Relaxed structures: P-4m2 Si3Ge(110) [diamond structure (100)] on Pnma Sr2Sn(001)

3 cells of Si3Ge(110) on 2 of Sr2Sn(001), with [1-10] along [010]; the film is strained by +1.8% and −2.2% in the plane and +0.3% along its normal. The learned potential PET-MAD placed the film on the substrate, for up to three pairs of terminations. DFT then relaxed up to 6 Å on each side of the interface, with the rest of the substrate held and the rest of the film rigid, and the same atoms of each slab alone.

The interface (Ge27H12Si81Sn20Sr40), relaxed in r2SCAN+rVV10:
180
Lattice="5.3505 0 0 0 16.7763 0 0 0 64" pbc="T T F"
Sr 4.013 3.938 6.988
Sr 4.013 12.326 6.988
Sn 1.337 2.15 7.729
Sr 1.33 7.216 7.702
Sn 1.337 10.538 7.729
Sr 1.33 15.604 7.702
Sr 4.01 1.193 9.402
Sr 4.01 9.581 9.402
Sn 4.008 6.256 9.619
Sn 4.008 14.644 9.619
Sr 1.336 4.05 10.474
Sr 1.336 12.438 10.474
Sr 1.338 8.209 11.84
Sr 1.338 16.598 11.84
Sn 4.013 2.107 12.587
Sn 4.013 10.495 12.587
Sr 4.013 5.503 12.921
Sr 4.013 13.891 12.921
Sr 1.338 2.885 14.408
Sr 1.338 11.273 14.408
Sn 1.338 6.281 14.742
Sn 1.338 14.669 14.742
Sr 4.013 0.179 15.489
Sr 4.013 8.567 15.489
Sr 4.013 4.373 16.879
Sr 4.013 12.761 16.879
Sn 1.338 2.087 17.626
Sn 1.338 10.475 17.626
Sr 1.338 7.079 17.96
Sr 1.338 15.467 17.96
Sr 4.013 1.309 19.446
Sr 4.013 9.697 19.446
Sn 4.013 6.301 19.781
Sn 4.013 14.689 19.781
Sr 1.338 4.015 20.528
Sr 1.338 12.403 20.528
Sr 1.338 8.209 21.918
Sr 1.338 16.598 21.918
Sn 4.013 2.107 22.665
Sn 4.013 10.495 22.665
Sr 4.013 5.503 22.999
Sr 4.013 13.891 22.999
Sr 1.338 2.885 24.485
Sr 1.338 11.273 24.485
Sn 1.338 6.281 24.82
Sn 1.338 14.669 24.82
Sr 4.013 0.179 25.567
Sr 4.013 8.567 25.567
Sr 4.051 4.205 26.707
Sr 3.903 12.589 27.039
Sn 1.386 2.058 27.676
Sn 1.319 10.377 27.673
Sr 1.161 15.599 28.038
Sr 1.514 7.035 28.142
Sn 4.274 5.566 29.486
Sr 4.067 1.411 29.78
Sn 3.725 14.721 29.954
Sr 4.162 9.669 30.119
Sr 1.312 12.553 30.226
Sr 1.521 4.093 31.027
Si 2.958 7.044 31.096
Si 4.114 12.53 31.612
Si 2.253 15.552 32.12
Si 2.193 1.126 32.41
Ge 4.455 2.488 32.663
Si 2.403 11.274 32.74
Ge 4.457 7.928 32.898
Ge 0.134 14.141 32.876
Si 2.708 6.157 33.21
Si 3.72 15.294 34.036
Si 3.604 9.824 34.13
Si 0.765 1.513 34.2
Si 3.625 4.217 34.165
Si 0.847 7.016 34.264
Si 1.13 12.509 34.27
Si 4.973 11.186 35.529
Si 4.9 16.772 35.501
Ge 2.184 2.883 35.567
Si 4.949 5.564 35.61
Ge 2.183 8.519 35.582
Ge 2.393 13.995 35.602
Si 3.578 1.408 36.897
Si 3.565 7.012 36.898
Si 0.945 15.425 36.904
Si 0.926 4.263 37.008
Si 0.898 9.884 36.992
Si 3.659 12.548 36.957
Si 2.265 0.033 38.319
Ge 4.941 2.83 38.318
Si 2.265 5.625 38.319
Ge 4.941 8.422 38.318
Si 2.265 11.217 38.319
Ge 4.941 14.014 38.318
Si 0.926 1.391 39.689
Si 3.603 4.264 39.69
Si 0.926 6.983 39.689
Si 3.603 9.856 39.69
Si 0.926 12.575 39.689
Si 3.603 15.448 39.69
Si 4.941 0.033 41.062
Ge 2.266 2.83 41.062
Si 4.941 5.625 41.062
Ge 2.266 8.422 41.062
Si 4.941 11.217 41.062
Ge 2.266 14.014 41.062
Si 3.601 1.391 42.432
Si 0.927 4.264 42.434
Si 3.601 6.983 42.432
Si 0.927 9.856 42.434
Si 3.601 12.575 42.432
Si 0.927 15.448 42.434
Si 2.265 0.033 43.806
Ge 4.941 2.83 43.806
Si 2.265 5.625 43.806
Ge 4.941 8.422 43.806
Si 2.265 11.217 43.806
Ge 4.941 14.014 43.806
Si 0.926 1.391 45.176
Si 3.603 4.264 45.178
Si 0.926 6.983 45.176
Si 3.603 9.856 45.178
Si 0.926 12.575 45.176
Si 3.603 15.448 45.178
Ge 2.266 2.83 46.55
Ge 2.266 8.422 46.55
Ge 2.266 14.014 46.55
Si 4.941 0.033 46.55
Si 4.941 5.625 46.55
Si 4.941 11.217 46.55
Si 3.601 1.391 47.92
Si 0.927 4.264 47.921
Si 3.601 6.983 47.92
Si 0.927 9.856 47.921
Si 3.601 12.575 47.92
Si 0.927 15.448 47.921
Si 2.265 0.033 49.294
Ge 4.941 2.83 49.294
Si 2.265 5.625 49.294
Ge 4.941 8.422 49.294
Si 2.265 11.217 49.294
Ge 4.941 14.014 49.294
Si 0.933 1.397 50.659
Si 3.596 4.254 50.671
Si 0.933 6.989 50.659
Si 3.596 9.847 50.671
Si 0.933 12.581 50.659
Si 3.596 15.439 50.671
Si 4.946 0.038 52.026
Ge 2.266 2.812 52.047
Si 4.946 5.63 52.026
Ge 2.266 8.404 52.047
Si 4.946 11.222 52.026
Ge 2.266 13.996 52.047
Si 3.624 1.396 53.426
Si 0.908 4.243 53.392
Si 3.624 6.988 53.426
Si 0.908 9.835 53.392
Si 3.624 12.58 53.426
Si 0.908 15.427 53.392
Si 2.296 5.565 54.729
Si 2.296 11.157 54.729
Si 2.296 16.749 54.729
Ge 4.885 2.894 54.782
Ge 4.885 8.486 54.782
Ge 4.885 14.078 54.782
H 1.441 0.778 55.634
H 1.441 6.371 55.634
H 1.441 11.963 55.634
H 0.423 2.137 55.763
H 0.423 7.729 55.763
H 0.423 13.322 55.763
Si 3.54 4.237 56.147
Si 3.54 9.829 56.147
Si 3.54 15.422 56.147
H 2.657 3.399 57
H 4.414 5.052 57.035
H 2.657 8.991 57
H 4.414 10.645 57.035
H 2.657 14.583 57
H 4.414 16.237 57.035

The strained slab of P-4m2 Si3Ge(110) [diamond structure (100)] alone (Ge27H12Si81), relaxed in r2SCAN+rVV10:
120
Lattice="5.3505 0 0 0 16.7763 0 0 0 40.32" pbc="T T F"
Si 2.733 7.634 7.448
Si 3.284 13.365 8.132
Si 1.966 15.294 8.196
Ge 4.532 2.361 8.495
Ge 4.622 8.033 8.797
Si 2.341 11.376 8.78
Si 2.712 0.562 9.024
Si 2.64 5.95 8.989
Ge 5.295 14.239 8.956
Si 0.795 1.445 10.136
Si 3.686 4.115 10.11
Si 3.627 9.842 10.094
Si 0.874 6.912 10.219
Si 0.977 12.545 10.271
Si 3.61 15.408 10.266
Ge 2.171 2.879 11.533
Ge 2.206 8.461 11.519
Si 4.97 0.066 11.645
Si 4.92 5.52 11.594
Si 4.922 11.173 11.576
Ge 2.27 13.992 11.676
Si 3.542 1.438 12.932
Si 3.571 6.992 12.906
Si 0.91 4.243 13.01
Si 0.916 9.841 12.976
Si 3.617 12.554 12.985
Si 0.914 15.428 13.002
Si 2.249 0.026 14.345
Ge 4.924 2.823 14.345
Si 2.249 5.618 14.345
Ge 4.924 8.415 14.345
Si 2.249 11.21 14.345
Ge 4.924 14.007 14.345
Si 0.909 1.385 15.715
Si 3.586 4.257 15.716
Si 0.909 6.977 15.715
Si 3.586 9.85 15.716
Si 0.909 12.569 15.715
Si 3.586 15.442 15.716
Si 4.924 0.026 17.089
Ge 2.249 2.823 17.089
Si 4.924 5.618 17.089
Ge 2.249 8.415 17.089
Si 4.924 11.21 17.089
Ge 2.249 14.007 17.089
Si 3.584 1.385 18.459
Si 0.911 4.257 18.46
Si 3.584 6.977 18.459
Si 0.911 9.85 18.46
Si 3.584 12.569 18.459
Si 0.911 15.442 18.46
Si 2.249 0.026 19.833
Ge 4.924 2.823 19.832
Si 2.249 5.618 19.833
Ge 4.924 8.415 19.832
Si 2.249 11.21 19.833
Ge 4.924 14.007 19.832
Si 0.909 1.385 21.203
Si 3.586 4.257 21.204
Si 0.909 6.977 21.203
Si 3.586 9.85 21.204
Si 0.909 12.569 21.203
Si 3.586 15.442 21.204
Si 4.924 0.026 22.577
Ge 2.249 2.823 22.576
Si 4.924 5.618 22.577
Ge 2.249 8.415 22.576
Si 4.924 11.21 22.577
Ge 2.249 14.007 22.576
Si 3.584 1.385 23.947
Si 0.911 4.257 23.948
Si 3.584 6.977 23.947
Si 0.911 9.85 23.948
Si 3.584 12.569 23.947
Si 0.911 15.442 23.948
Si 2.249 0.026 25.321
Ge 4.924 2.823 25.32
Si 2.249 5.618 25.321
Ge 4.924 8.415 25.32
Si 2.249 11.21 25.321
Ge 4.924 14.007 25.32
Si 0.916 1.391 26.686
Si 3.579 4.248 26.698
Si 0.916 6.983 26.686
Si 3.579 9.84 26.698
Si 0.916 12.575 26.686
Si 3.579 15.432 26.698
Si 4.929 0.032 28.053
Ge 2.249 2.805 28.073
Si 4.929 5.624 28.053
Ge 2.249 8.397 28.073
Si 4.929 11.216 28.053
Ge 2.249 13.989 28.073
Si 0.891 4.236 29.418
Si 0.891 9.828 29.418
Si 0.891 15.42 29.418
Si 3.607 1.389 29.453
Si 3.607 6.982 29.453
Si 3.607 12.574 29.453
Ge 4.869 2.887 30.809
Si 2.279 5.558 30.755
Ge 4.869 8.48 30.809
Si 2.279 11.15 30.755
Ge 4.869 14.072 30.809
Si 2.279 16.742 30.755
H 1.424 0.772 31.661
H 1.424 6.364 31.661
H 1.424 11.956 31.661
H 0.407 2.131 31.79
H 0.407 7.723 31.79
H 0.407 13.315 31.79
Si 3.524 4.231 32.173
Si 3.524 9.823 32.173
Si 3.524 15.415 32.173
H 2.64 3.392 33.027
H 2.64 8.984 33.027
H 2.64 14.576 33.027
H 4.397 5.046 33.061
H 4.397 10.638 33.061
H 4.397 16.23 33.061
